Relaxed structures from a DFT study of these cases:
- the reaction Hf(OiPr)4 → Hf(OiPr)3* + OiPr* (Hf(OiPr)4 = tetraisopropoxohafnium) on bare Cu(111)
- the reaction Hf(OiPr)4 → C12H27HfO4* + H* (by C-H scission; Hf(OiPr)4 = tetraisopropoxohafnium) on bare Cu(111)
- tetraisopropoxohafnium adsorbed on bare Cu(111)

They can include metastable forms and reference structures, such as a clean host or a free molecule. Learned potentials proposed many of the starting structures, and made any amorphous part.

A molecule (C12H28HfO4), relaxed in r2SCAN+rVV10:
45
C12H28HfO4
Hf -0.101 0.03 -0.074
C 1.051 -1.141 -3.685
C 0.632 -2.03 -2.526
C 1.796 -2.84 -1.979
O 0.08 -1.243 -1.501
H 1.438 -1.736 -4.515
H 1.834 -0.451 -3.359
H 0.202 -0.556 -4.042
H -0.15 -2.721 -2.872
H 2.579 -2.167 -1.622
H 2.22 -3.487 -2.751
H 1.47 -3.463 -1.145
C 2.56 0.584 2.748
C 2.821 0.778 1.263
C 3.897 -0.163 0.744
O 1.634 0.576 0.542
H 1.783 1.269 3.09
H 3.465 0.767 3.331
H 2.224 -0.438 2.936
H 3.145 1.815 1.091
H 4.047 -0.015 -0.326
H 3.596 -1.2 0.912
H 4.846 0.009 1.255
C -1.1 -1.184 3.718
C -1.928 -1.046 2.45
C -2.966 0.059 2.563
O -1.079 -0.791 1.36
H -0.585 -0.245 3.93
H -0.351 -1.968 3.6
H -1.734 -1.434 4.571
H -2.442 -1.999 2.258
H -2.471 1.015 2.752
H -3.533 0.144 1.636
H -3.661 -0.14 3.381
C -3.258 2.431 -0.954
C -1.824 2.471 -1.456
C -1.725 2.119 -2.932
O -1.038 1.585 -0.702
H -3.295 2.665 0.11
H -3.676 1.433 -1.103
H -3.879 3.151 -1.491
H -1.423 3.484 -1.305
H -0.685 2.147 -3.261
H -2.302 2.818 -3.54
H -2.112 1.11 -3.099

A slab (C12Cu108H28HfO4), relaxed in r2SCAN+rVV10 with the first 54 atoms held:
153
Lattice="13.0813 0 0 -6.5407 11.3288 0 0 0 30" pbc="T T F"
Cu 2.907 0 6
Cu 7.267 0 6
Cu 11.628 0 6
Cu 0.727 1.259 6
Cu 5.087 1.259 6
Cu 9.448 1.259 6
Cu -1.454 2.518 6
Cu 2.907 2.518 6
Cu 7.267 2.518 6
Cu 0.727 3.776 6
Cu 5.087 3.776 6
Cu 9.448 3.776 6
Cu -1.454 5.035 6
Cu 2.907 5.035 6
Cu 7.267 5.035 6
Cu -3.634 6.294 6
Cu 0.727 6.294 6
Cu 5.087 6.294 6
Cu -1.454 7.552 6
Cu 2.907 7.552 6
Cu 7.267 7.552 6
Cu -3.634 8.811 6
Cu 0.727 8.811 6
Cu 5.087 8.811 6
Cu -5.814 10.07 6
Cu -1.454 10.07 6
Cu 2.907 10.07 6
Cu 1.454 0 8.056
Cu 5.814 0 8.056
Cu 10.174 0 8.056
Cu -0.727 1.259 8.056
Cu 3.634 1.259 8.056
Cu 7.994 1.259 8.056
Cu 1.454 2.518 8.056
Cu 5.814 2.518 8.056
Cu 10.174 2.518 8.056
Cu -0.727 3.776 8.056
Cu 3.634 3.776 8.056
Cu 7.994 3.776 8.056
Cu -2.907 5.035 8.056
Cu 1.454 5.035 8.056
Cu 5.814 5.035 8.056
Cu -0.727 6.294 8.056
Cu 3.634 6.294 8.056
Cu 7.994 6.294 8.056
Cu -2.907 7.552 8.056
Cu 1.454 7.552 8.056
Cu 5.814 7.552 8.056
Cu -5.087 8.811 8.056
Cu -0.727 8.811 8.056
Cu 3.634 8.811 8.056
Cu -2.907 10.07 8.056
Cu 1.454 10.07 8.056
Cu 5.814 10.07 8.056
Cu 4.357 0.002 10.094
Cu 13.076 0.001 10.093
Cu 2.18 1.258 10.097
Cu 6.539 1.256 10.096
Cu 10.893 1.253 10.089
Cu -0.002 2.514 10.089
Cu 4.363 2.516 10.096
Cu 8.721 2.519 10.095
Cu -2.172 3.789 10.127
Cu 2.189 3.777 10.086
Cu 6.54 3.767 10.09
Cu -0.012 5.035 10.12
Cu 4.364 5.031 10.094
Cu 8.728 5.05 10.129
Cu 2.181 6.291 10.096
Cu 6.539 6.29 10.09
Cu -4.354 7.542 10.121
Cu -0.001 7.55 10.089
Cu 4.359 7.551 10.098
Cu -2.182 8.808 10.087
Cu 2.183 8.809 10.097
Cu 6.536 8.818 10.086
Cu -4.363 10.07 10.095
Cu -0.001 10.067 10.092
Cu 4.357 10.07 10.095
Cu 2.177 11.325 10.097
Cu -2.192 6.273 10.169
Cu 2.907 0.005 12.143
Cu 7.269 0.005 12.13
Cu 0.73 1.241 12.128
Cu 5.089 1.257 12.137
Cu 9.443 1.25 12.138
Cu 2.92 2.507 12.135
Cu 7.262 2.511 12.139
Cu 11.624 2.482 12.103
Cu 0.765 3.744 12.087
Cu 5.081 3.77 12.14
Cu 9.435 3.756 12.128
Cu 2.91 5.033 12.133
Cu 7.239 5.016 12.108
Cu 0.749 6.314 12.123
Cu 5.07 6.288 12.131
Cu -1.442 7.57 12.118
Cu 2.909 7.555 12.145
Cu 7.22 7.568 12.089
Cu -3.627 8.842 12.12
Cu 0.736 8.82 12.123
Cu 5.071 8.817 12.135
Cu -1.457 10.082 12.116
Cu 2.905 10.072 12.138
Cu 7.264 10.071 12.131
Cu 5.085 11.319 12.138
Cu -1.427 5.021 12.269
Cu 9.425 6.31 12.27
H 0.439 3.483 14.164
H 7.222 7.254 14.186
H -0.013 9.522 14.223
O -1.037 4.89 14.372
O 9.165 6.62 14.355
H 11.462 2.369 14.913
C -0.153 3.94 14.984
H 7.237 4.945 15.03
Hf -2.04 6.483 15.025
C 7.931 6.979 14.995
O -1.068 8.109 15.229
H -4.539 9.025 15.266
C -0.272 9.268 15.274
H -1.978 10.58 15.26
H 1.367 5.417 15.353
H 1.553 8.161 15.538
C -0.963 2.848 15.646
C 7.369 5.779 15.725
H 6.061 0.016 15.804
C -1.068 10.425 15.844
C 0.813 4.654 15.907
C 8.139 8.203 15.864
C 1.019 8.986 16.015
H 1.666 9.866 15.993
H -0.304 2.083 16.063
H 6.396 6.019 16.159
H 1.532 3.946 16.324
H 7.19 8.527 16.296
H -1.578 3.265 16.446
H 8.049 5.466 16.521
H 0.278 5.13 16.734
H -4.249 7.986 16.683
O -2.394 5.97 16.832
H -1.343 10.229 16.884
H 0.814 8.724 17.056
C -2.532 6.121 18.23
H -1.758 8.136 18.211
H -3.566 6.441 18.424
H 10.093 4.029 18.507
H -0.547 6.892 18.548
H -1.28 4.441 18.737
C -1.582 7.194 18.731
C -2.305 4.78 18.906
H -1.711 7.355 19.803
H -2.468 4.862 19.982

A slab (C12Cu108H28HfO4), relaxed in r2SCAN+rVV10 with the first 54 atoms held:
153
Lattice="13.0813 0 0 -6.5407 11.3288 0 0 0 30" pbc="T T F"
Cu 2.907 0 6
Cu 7.267 0 6
Cu 11.628 0 6
Cu 0.727 1.259 6
Cu 5.087 1.259 6
Cu 9.448 1.259 6
Cu -1.454 2.518 6
Cu 2.907 2.518 6
Cu 7.267 2.518 6
Cu 0.727 3.776 6
Cu 5.087 3.776 6
Cu 9.448 3.776 6
Cu -1.454 5.035 6
Cu 2.907 5.035 6
Cu 7.267 5.035 6
Cu -3.634 6.294 6
Cu 0.727 6.294 6
Cu 5.087 6.294 6
Cu -1.454 7.552 6
Cu 2.907 7.552 6
Cu 7.267 7.552 6
Cu -3.634 8.811 6
Cu 0.727 8.811 6
Cu 5.087 8.811 6
Cu -5.814 10.07 6
Cu -1.454 10.07 6
Cu 2.907 10.07 6
Cu 1.454 0 8.056
Cu 5.814 0 8.056
Cu 10.174 0 8.056
Cu -0.727 1.259 8.056
Cu 3.634 1.259 8.056
Cu 7.994 1.259 8.056
Cu 1.454 2.518 8.056
Cu 5.814 2.518 8.056
Cu 10.174 2.518 8.056
Cu -0.727 3.776 8.056
Cu 3.634 3.776 8.056
Cu 7.994 3.776 8.056
Cu -2.907 5.035 8.056
Cu 1.454 5.035 8.056
Cu 5.814 5.035 8.056
Cu -0.727 6.294 8.056
Cu 3.634 6.294 8.056
Cu 7.994 6.294 8.056
Cu -2.907 7.552 8.056
Cu 1.454 7.552 8.056
Cu 5.814 7.552 8.056
Cu -5.087 8.811 8.056
Cu -0.727 8.811 8.056
Cu 3.634 8.811 8.056
Cu -2.907 10.07 8.056
Cu 1.454 10.07 8.056
Cu 5.814 10.07 8.056
Cu 2.181 1.266 10.084
Cu 6.542 1.255 10.097
Cu 10.903 1.259 10.093
Cu -0.003 2.52 10.092
Cu 4.358 2.519 10.092
Cu 8.721 2.511 10.096
Cu 2.178 3.784 10.097
Cu 6.537 3.772 10.097
Cu 10.899 3.778 10.096
Cu 0 5.036 10.097
Cu 4.359 5.034 10.101
Cu 8.715 5.024 10.095
Cu -2.182 6.294 10.095
Cu 2.182 6.295 10.1
Cu 6.536 6.291 10.096
Cu 8.715 7.536 10.075
Cu 0.003 7.55 10.096
Cu 4.362 7.551 10.096
Cu -2.164 8.823 10.105
Cu 2.182 8.811 10.094
Cu 6.553 8.828 10.136
Cu -4.375 10.071 10.097
Cu -0.02 10.068 10.139
Cu 4.362 10.067 10.094
Cu -6.529 11.315 10.133
Cu -2.168 11.316 10.107
Cu 2.183 11.324 10.095
Cu 2.902 0.022 12.079
Cu 7.283 0.006 12.121
Cu 11.611 0 12.118
Cu 0.728 1.295 12.116
Cu 5.091 1.291 12.113
Cu 9.448 1.257 12.142
Cu 2.908 2.53 12.131
Cu 7.271 2.52 12.137
Cu 11.625 2.519 12.133
Cu 0.727 3.786 12.138
Cu 5.085 3.784 12.143
Cu 9.449 3.762 12.133
Cu -1.449 5.025 12.133
Cu 2.908 5.037 12.142
Cu 7.26 5.024 12.135
Cu 0.729 6.291 12.14
Cu 5.085 6.293 12.14
Cu 9.446 6.271 12.113
Cu -1.445 7.532 12.127
Cu 2.908 7.549 12.143
Cu 7.265 7.528 12.131
Cu -3.638 8.774 12.056
Cu 0.736 8.796 12.129
Cu 5.078 8.803 12.128
Cu 2.903 10.064 12.135
Cu -5.777 10.064 12.278
Cu -1.492 10.063 12.268
H 9.417 6.12 14.181
O -5.506 10.338 14.339
O -1.767 10.372 14.312
H 0.214 10.88 14.318
H 5.598 10.858 14.334
H 0.371 1.541 14.812
Hf -3.629 9.729 14.854
H 5.456 1.521 14.977
C -0.598 10.758 15.059
C 6.421 10.791 15.07
C -3.62 6.464 15.242
O -3.586 7.868 15.214
H -1.476 6.309 15.294
H 7.32 6.394 15.425
H -0.03 8.718 15.434
C 0.135 0.847 15.626
H 5.849 8.794 15.628
C 5.713 0.768 15.727
H -2.325 4.829 15.761
C -2.34 5.918 15.838
H 8.137 4.892 15.878
C 8.2 5.981 15.926
C -0.202 9.638 16
H 12.327 1.221 16.14
C 6.034 9.758 16.108
H 6.622 1.095 16.237
H 0.972 0.833 16.325
H 4.899 0.708 16.451
H 0.718 9.893 16.53
H 5.124 10.065 16.629
O -3.6 10.449 16.63
H -0.987 9.451 16.738
H 6.832 9.638 16.845
H -2.251 6.198 16.891
H 8.189 6.291 16.974
H -2.973 8.276 18.008
C -3.37 10.398 18.024
H -2.317 10.669 18.192
H 2.47 1.091 18.314
H -4.643 8.699 18.399
C -3.6 8.99 18.543
H -5.302 11.177 18.592
C 2.295 0.095 18.723
H -3.368 8.931 19.608
H 2.515 0.115 19.792

A slab (C12Cu108H28HfO4), relaxed in r2SCAN+rVV10 with the first 54 atoms held:
153
Lattice="13.0813 0 0 -6.5407 11.3288 0 0 0 30" pbc="T T F"
Cu 2.907 0 6
Cu 7.267 0 6
Cu 11.628 0 6
Cu 0.727 1.259 6
Cu 5.087 1.259 6
Cu 9.448 1.259 6
Cu -1.454 2.518 6
Cu 2.907 2.518 6
Cu 7.267 2.518 6
Cu 0.727 3.776 6
Cu 5.087 3.776 6
Cu 9.448 3.776 6
Cu -1.454 5.035 6
Cu 2.907 5.035 6
Cu 7.267 5.035 6
Cu -3.634 6.294 6
Cu 0.727 6.294 6
Cu 5.087 6.294 6
Cu -1.454 7.552 6
Cu 2.907 7.552 6
Cu 7.267 7.552 6
Cu -3.634 8.811 6
Cu 0.727 8.811 6
Cu 5.087 8.811 6
Cu -5.814 10.07 6
Cu -1.454 10.07 6
Cu 2.907 10.07 6
Cu 1.454 0 8.056
Cu 5.814 0 8.056
Cu 10.174 0 8.056
Cu -0.727 1.259 8.056
Cu 3.634 1.259 8.056
Cu 7.994 1.259 8.056
Cu 1.454 2.518 8.056
Cu 5.814 2.518 8.056
Cu 10.174 2.518 8.056
Cu -0.727 3.776 8.056
Cu 3.634 3.776 8.056
Cu 7.994 3.776 8.056
Cu -2.907 5.035 8.056
Cu 1.454 5.035 8.056
Cu 5.814 5.035 8.056
Cu -0.727 6.294 8.056
Cu 3.634 6.294 8.056
Cu 7.994 6.294 8.056
Cu -2.907 7.552 8.056
Cu 1.454 7.552 8.056
Cu 5.814 7.552 8.056
Cu -5.087 8.811 8.056
Cu -0.727 8.811 8.056
Cu 3.634 8.811 8.056
Cu -2.907 10.07 8.056
Cu 1.454 10.07 8.056
Cu 5.814 10.07 8.056
Cu 13.077 0.004 10.09
Cu 2.181 1.259 10.096
Cu 6.54 1.254 10.097
Cu 10.895 1.258 10.092
Cu -0.001 2.517 10.093
Cu 4.364 2.515 10.095
Cu 8.72 2.516 10.091
Cu -2.172 3.787 10.12
Cu 2.191 3.777 10.083
Cu 6.543 3.771 10.093
Cu -0.016 5.036 10.121
Cu 4.365 5.033 10.091
Cu 8.725 5.048 10.122
Cu 2.184 6.292 10.091
Cu 6.54 6.291 10.094
Cu -4.352 7.539 10.121
Cu -0.004 7.551 10.09
Cu 4.36 7.552 10.098
Cu -2.179 8.806 10.091
Cu 2.178 8.808 10.099
Cu 6.536 8.82 10.083
Cu -4.365 10.073 10.09
Cu -0.002 10.065 10.095
Cu 4.356 10.071 10.095
Cu -2.182 11.324 10.097
Cu 2.177 11.325 10.097
Cu -2.192 6.274 10.178
Cu 2.907 0.004 12.14
Cu 0.731 1.249 12.132
Cu 9.446 1.249 12.13
Cu 5.086 1.253 12.132
Cu 2.922 2.508 12.132
Cu 7.262 2.51 12.129
Cu 11.628 2.484 12.115
Cu 0.771 3.752 12.085
Cu 5.08 3.772 12.137
Cu 9.437 3.758 12.123
Cu 2.918 5.038 12.125
Cu 7.239 5.018 12.12
Cu 0.747 6.316 12.105
Cu 5.077 6.292 12.135
Cu -1.437 7.576 12.13
Cu 2.91 7.555 12.142
Cu 7.222 7.577 12.086
Cu -3.624 8.841 12.102
Cu 0.731 8.817 12.141
Cu 5.071 8.819 12.133
Cu -5.818 10.08 12.122
Cu -1.449 10.076 12.138
Cu 2.903 10.068 12.136
Cu 0.725 11.323 12.13
Cu 5.086 11.321 12.138
Cu -1.435 5.01 12.271
Cu 9.418 6.301 12.272
H 0.827 4.152 14.127
H 7.482 7.763 14.158
O -1.122 4.738 14.379
O 9.032 6.437 14.369
H 6.958 1.831 14.556
H 9.216 0.653 14.705
H -3.593 8.997 14.847
H -0.449 2.253 15.016
C 0.119 4.327 14.966
Hf 10.074 4.864 15.022
C 8.11 7.351 14.976
H 0.805 6.35 15.197
O 9.109 3.249 15.34
H 6.678 5.804 15.4
C 7.03 2.087 15.62
C -4.207 8.496 15.602
C -0.064 3.016 15.7
C 9.249 0.898 15.773
H 6.515 3.037 15.775
C 0.679 5.452 15.809
C 7.194 6.611 15.928
C 8.486 2.183 16.032
H -4.896 9.232 16.023
H 10.296 1 16.066
H 0.89 2.664 16.098
H 6.516 1.309 16.188
H 1.654 5.173 16.214
H 8.807 0.066 16.325
H 6.44 7.289 16.334
H -3.55 8.124 16.391
H -0.764 3.134 16.532
H 0 5.682 16.633
O -2.707 5.396 16.837
H 7.762 6.189 16.762
H 8.535 2.422 17.106
C -2.913 5.318 18.233
H 10.539 3.189 18.288
H 9.088 5.212 18.412
H -2.964 7.464 18.488
H -1.126 4.189 18.661
H -1.363 6.738 18.695
C -2.206 4.095 18.795
C -2.43 6.601 18.886
H 10.669 3.99 19.862
H -2.588 6.565 19.965

A slab (C12Cu108H28HfO4), relaxed in r2SCAN+rVV10 with the first 54 atoms held:
153
Lattice="13.0813 0 0 -6.5407 11.3288 0 0 0 30" pbc="T T F"
Cu 2.907 0 6
Cu 7.267 0 6
Cu 11.628 0 6
Cu 0.727 1.259 6
Cu 5.087 1.259 6
Cu 9.448 1.259 6
Cu -1.454 2.518 6
Cu 2.907 2.518 6
Cu 7.267 2.518 6
Cu 0.727 3.776 6
Cu 5.087 3.776 6
Cu 9.448 3.776 6
Cu -1.454 5.035 6
Cu 2.907 5.035 6
Cu 7.267 5.035 6
Cu -3.634 6.294 6
Cu 0.727 6.294 6
Cu 5.087 6.294 6
Cu -1.454 7.552 6
Cu 2.907 7.552 6
Cu 7.267 7.552 6
Cu -3.634 8.811 6
Cu 0.727 8.811 6
Cu 5.087 8.811 6
Cu -5.814 10.07 6
Cu -1.454 10.07 6
Cu 2.907 10.07 6
Cu 1.454 0 8.056
Cu 5.814 0 8.056
Cu 10.174 0 8.056
Cu -0.727 1.259 8.056
Cu 3.634 1.259 8.056
Cu 7.994 1.259 8.056
Cu 1.454 2.518 8.056
Cu 5.814 2.518 8.056
Cu 10.174 2.518 8.056
Cu -0.727 3.776 8.056
Cu 3.634 3.776 8.056
Cu 7.994 3.776 8.056
Cu -2.907 5.035 8.056
Cu 1.454 5.035 8.056
Cu 5.814 5.035 8.056
Cu -0.727 6.294 8.056
Cu 3.634 6.294 8.056
Cu 7.994 6.294 8.056
Cu -2.907 7.552 8.056
Cu 1.454 7.552 8.056
Cu 5.814 7.552 8.056
Cu -5.087 8.811 8.056
Cu -0.727 8.811 8.056
Cu 3.634 8.811 8.056
Cu -2.907 10.07 8.056
Cu 1.454 10.07 8.056
Cu 5.814 10.07 8.056
Cu 4.36 0 10.098
Cu 2.178 1.259 10.095
Cu 6.541 1.26 10.101
Cu 10.896 1.257 10.096
Cu -0.007 2.5 10.074
Cu 4.363 2.515 10.097
Cu 8.721 2.515 10.095
Cu -2.168 3.793 10.136
Cu 2.197 3.788 10.105
Cu 6.541 3.776 10.096
Cu -0.015 5.036 10.098
Cu 4.34 5.033 10.14
Cu 8.722 5.032 10.095
Cu -2.17 6.279 10.134
Cu 2.192 6.28 10.11
Cu 6.543 6.289 10.094
Cu 4.361 7.549 10.098
Cu -4.359 7.552 10.095
Cu -0.001 7.559 10.087
Cu -2.184 8.813 10.095
Cu 2.177 8.812 10.093
Cu 6.54 8.805 10.097
Cu -4.363 10.071 10.098
Cu -0.004 10.076 10.098
Cu 4.356 10.066 10.097
Cu 2.177 11.327 10.101
Cu 6.535 11.318 10.096
Cu 7.266 0.002 12.143
Cu 0.727 1.237 12.117
Cu 5.088 1.254 12.142
Cu 9.444 1.257 12.14
Cu 2.915 2.496 12.127
Cu 7.267 2.513 12.144
Cu 11.625 2.49 12.131
Cu 0.722 3.736 12.053
Cu 5.096 3.76 12.13
Cu 9.436 3.767 12.126
Cu 7.264 5.029 12.136
Cu 0.723 6.315 12.083
Cu 5.101 6.298 12.121
Cu 9.429 6.294 12.119
Cu -1.454 7.587 12.121
Cu 2.912 7.583 12.115
Cu 7.267 7.55 12.144
Cu -3.638 8.81 12.136
Cu 0.727 8.821 12.133
Cu 5.091 8.813 12.137
Cu -1.455 10.078 12.143
Cu 2.904 10.078 12.142
Cu 7.267 10.057 12.135
Cu -3.63 11.318 12.136
Cu 5.079 11.317 12.136
Cu -1.417 5.028 12.273
Cu 2.866 5.027 12.275
H 0.821 1.017 14.235
O -1.149 5.294 14.317
O 2.591 5.277 14.332
H -3.141 5.757 14.34
H 4.579 5.758 14.341
H 3.312 7.794 14.829
Hf 0.717 4.661 14.857
H -1.895 7.757 14.991
C -2.321 5.652 15.074
C 3.752 5.703 15.073
H 11.65 1.217 15.191
O 0.681 2.799 15.202
C 0.711 1.396 15.277
H 10.242 3.599 15.45
H 2.837 1.325 15.59
H 4.27 3.688 15.618
C 3.522 7.087 15.638
C -2.117 6.994 15.744
C 12.477 0.875 15.819
H 5.933 11.111 15.818
C 10.395 4.521 16.016
C 1.928 0.941 16.057
C 4.112 4.653 16.105
H -4.557 11.18 16.07
H 4.411 7.435 16.168
H 2.675 7.084 16.327
H -3.023 7.294 16.275
H -1.286 6.954 16.45
H 9.473 4.753 16.553
H 5.031 4.932 16.626
O 0.688 5.381 16.632
H -1.892 4.353 16.748
H 12.314 1.227 16.841
H 3.312 4.55 16.842
H 1.879 1.305 17.087
H 0.077 3.226 18.044
C 0.452 5.352 18.027
H -0.604 5.616 18.184
H 1.136 7.384 18.282
H 1.74 3.674 18.441
C 0.693 3.955 18.571
H 2.373 6.155 18.596
C 1.315 6.398 18.712
H 0.452 3.913 19.635
H 1.085 6.438 19.778

A slab (C12Cu108H28HfO4), relaxed in r2SCAN+rVV10 with the first 54 atoms held:
153
Lattice="13.0813 0 0 -6.5407 11.3288 0 0 0 30" pbc="T T F"
Cu 2.907 0 6
Cu 7.267 0 6
Cu 11.628 0 6
Cu 0.727 1.259 6
Cu 5.087 1.259 6
Cu 9.448 1.259 6
Cu -1.454 2.518 6
Cu 2.907 2.518 6
Cu 7.267 2.518 6
Cu 0.727 3.776 6
Cu 5.087 3.776 6
Cu 9.448 3.776 6
Cu -1.454 5.035 6
Cu 2.907 5.035 6
Cu 7.267 5.035 6
Cu -3.634 6.294 6
Cu 0.727 6.294 6
Cu 5.087 6.294 6
Cu -1.454 7.552 6
Cu 2.907 7.552 6
Cu 7.267 7.552 6
Cu -3.634 8.811 6
Cu 0.727 8.811 6
Cu 5.087 8.811 6
Cu -5.814 10.07 6
Cu -1.454 10.07 6
Cu 2.907 10.07 6
Cu 1.454 0 8.056
Cu 5.814 0 8.056
Cu 10.174 0 8.056
Cu -0.727 1.259 8.056
Cu 3.634 1.259 8.056
Cu 7.994 1.259 8.056
Cu 1.454 2.518 8.056
Cu 5.814 2.518 8.056
Cu 10.174 2.518 8.056
Cu -0.727 3.776 8.056
Cu 3.634 3.776 8.056
Cu 7.994 3.776 8.056
Cu -2.907 5.035 8.056
Cu 1.454 5.035 8.056
Cu 5.814 5.035 8.056
Cu -0.727 6.294 8.056
Cu 3.634 6.294 8.056
Cu 7.994 6.294 8.056
Cu -2.907 7.552 8.056
Cu 1.454 7.552 8.056
Cu 5.814 7.552 8.056
Cu -5.087 8.811 8.056
Cu -0.727 8.811 8.056
Cu 3.634 8.811 8.056
Cu -2.907 10.07 8.056
Cu 1.454 10.07 8.056
Cu 5.814 10.07 8.056
Cu 2.18 1.261 10.09
Cu 6.539 1.256 10.098
Cu 10.901 1.256 10.098
Cu 0.003 2.532 10.134
Cu 4.363 2.518 10.091
Cu 8.716 2.51 10.101
Cu 2.156 3.778 10.136
Cu 6.542 3.774 10.098
Cu 10.892 3.767 10.076
Cu 0.01 5.024 10.093
Cu 4.359 5.031 10.096
Cu 8.72 5.029 10.094
Cu -2.181 6.312 10.095
Cu 2.184 6.296 10.09
Cu 6.539 6.29 10.095
Cu -0.02 7.554 10.12
Cu 4.365 7.55 10.099
Cu 8.72 7.55 10.099
Cu -2.17 8.791 10.138
Cu 2.179 8.808 10.096
Cu 6.54 8.809 10.097
Cu -4.362 10.072 10.09
Cu 0.003 10.069 10.095
Cu 4.359 10.065 10.097
Cu -2.18 11.327 10.092
Cu 2.181 11.326 10.097
Cu 6.536 11.327 10.091
Cu -1.475 5.018 12.049
Cu 7.271 0.003 12.137
Cu 0.734 1.23 12.108
Cu 9.439 1.249 12.142
Cu 5.09 1.259 12.14
Cu 2.925 2.512 12.112
Cu 7.264 2.514 12.138
Cu 11.591 2.504 12.131
Cu 5.091 3.773 12.136
Cu 9.441 3.77 12.137
Cu 2.927 5.044 12.133
Cu 7.259 5.028 12.139
Cu 0.743 6.298 12.108
Cu 5.093 6.293 12.138
Cu 9.421 6.274 12.117
Cu 7.258 7.547 12.135
Cu 2.913 7.555 12.127
Cu -3.659 8.824 12.111
Cu 0.741 8.824 12.131
Cu 5.087 8.81 12.139
Cu -1.441 10.085 12.117
Cu 2.913 10.071 12.138
Cu 7.258 10.064 12.136
Cu -3.626 11.327 12.124
Cu 5.083 11.324 12.134
Cu 0.707 3.81 12.268
Cu -1.432 7.519 12.275
H 1.025 1.783 14.133
H -3.174 8.646 14.111
O 0.304 3.698 14.276
O -1.739 7.193 14.292
H 3.267 6.359 14.691
H 1.887 8.528 14.673
H 8.918 4.148 14.805
Hf -0.646 5.485 14.769
C 0.83 2.536 14.929
H 2.842 3.306 14.872
C -2.577 8.165 14.921
H -1.035 9.671 14.864
H 9.747 2.653 15.257
H 11.958 1.75 15.37
H 8.968 6.725 15.362
C 2.152 2.855 15.591
C 9.187 3.506 15.65
C -1.749 9.247 15.576
O 0.8 6.316 15.685
C 3.204 6.37 15.785
C 1.853 8.477 15.768
C -0.178 1.943 15.882
C -3.56 7.519 15.869
H -2.395 10.051 15.936
H 2.611 1.945 15.984
O -1.884 4.767 16.036
H 8.264 3.136 16.102
H 3.275 5.345 16.143
H 0.943 8.969 16.105
H 4.058 6.933 16.167
C 1.904 7.027 16.215
H -4.276 8.264 16.224
H 2.713 9.027 16.157
H 0.198 0.997 16.28
H 1.997 3.556 16.415
H -1.197 8.836 16.425
H -0.36 2.627 16.711
C 10.023 4.274 16.66
H -3.038 7.099 16.73
H 9.447 5.143 16.997
H 1.821 6.983 17.31
H 10.79 2.478 17.607
C 10.358 3.439 17.885
H 9.447 3.247 18.455
H -2.021 3.969 18.53
